Relaxed structures: F-43m BeTe(110) on Fd-3m Ge(110)

1 cell of BeTe(110) on 1 of Ge(110), with [1-10] along [1-10]; the film is strained by +0.2% and +0.2% in the plane and +0.1% along its normal. The learned potential PET-MAD placed the film on the substrate, for up to three pairs of terminations. DFT then relaxed up to 6 Å on each side of the interface, with the rest of the substrate held and the rest of the film rigid, and the same atoms of each slab alone.

The interface (10 Be, 22 Ge, 2 H and 10 Te atoms), relaxed in r2SCAN+rVV10:
44
Lattice="4.0008 0 0 0 5.658 0 0 0 56" pbc="T T F"
H 0.011 1.942 7.355
H 2.002 5.136 7.351
Ge 0.004 2.852 8.597
Ge 2.004 4.229 8.597
Ge 2.004 0.001 10.569
Ge 0.004 1.418 10.568
Ge 0.002 2.829 12.571
Ge 2.003 4.246 12.57
Ge 2 0 14.571
Ge 0 1.415 14.571
Ge 0 2.829 16.572
Ge 2 4.244 16.572
Ge 2 0 18.572
Ge 0 1.415 18.572
Ge 0 2.829 20.572
Ge 2 4.244 20.572
Ge 2 0 22.573
Ge 0 1.415 22.573
Ge 4 2.835 24.566
Ge 1.999 4.251 24.582
Ge 3.998 1.399 26.552
Ge 1.998 5.639 26.602
Ge 3.997 2.963 28.431
Ge 1.996 4.36 28.703
Be 1.995 5.644 30.538
Te 3.995 1.408 30.627
Be 3.994 2.876 32.586
Te 1.994 4.278 32.578
Be 1.993 0.035 34.567
Te 3.993 1.448 34.572
Be 3.993 2.866 36.56
Te 1.993 4.281 36.56
Be 1.993 0.037 38.557
Te 3.993 1.452 38.557
Be 3.993 2.866 40.554
Te 1.993 4.281 40.554
Be 1.993 0.037 42.551
Te 3.993 1.452 42.551
Be 3.994 2.878 44.522
Te 1.995 4.291 44.545
Te 3.995 1.452 46.513
Be 1.994 0.031 46.588
Be 3.994 3.286 48.027
Te 1.994 4.393 48.663

The strained slab of F-43m BeTe(110) alone (10 Be and 10 Te atoms), relaxed in r2SCAN+rVV10:
20
Lattice="4.0008 0 0 0 5.658 0 0 0 32" pbc="T T F"
Te 3.993 1.573 6.892
Be 1.991 0.465 7.53
Be 3.992 2.87 8.967
Te 1.992 4.29 9.044
Be 1.991 0.059 11.034
Te 3.993 1.472 11.01
Be 3.99 2.876 13.005
Te 1.99 4.291 13.005
Be 1.99 0.047 15.002
Te 3.99 1.462 15.002
Be 3.99 2.876 16.999
Te 1.99 4.291 16.999
Be 1.99 0.047 18.996
Te 3.99 1.462 18.996
Be 3.991 2.888 20.966
Te 1.992 4.301 20.99
Be 1.992 0.041 23.032
Te 3.992 1.462 22.958
Be 3.991 3.296 24.472
Te 1.992 4.403 25.108
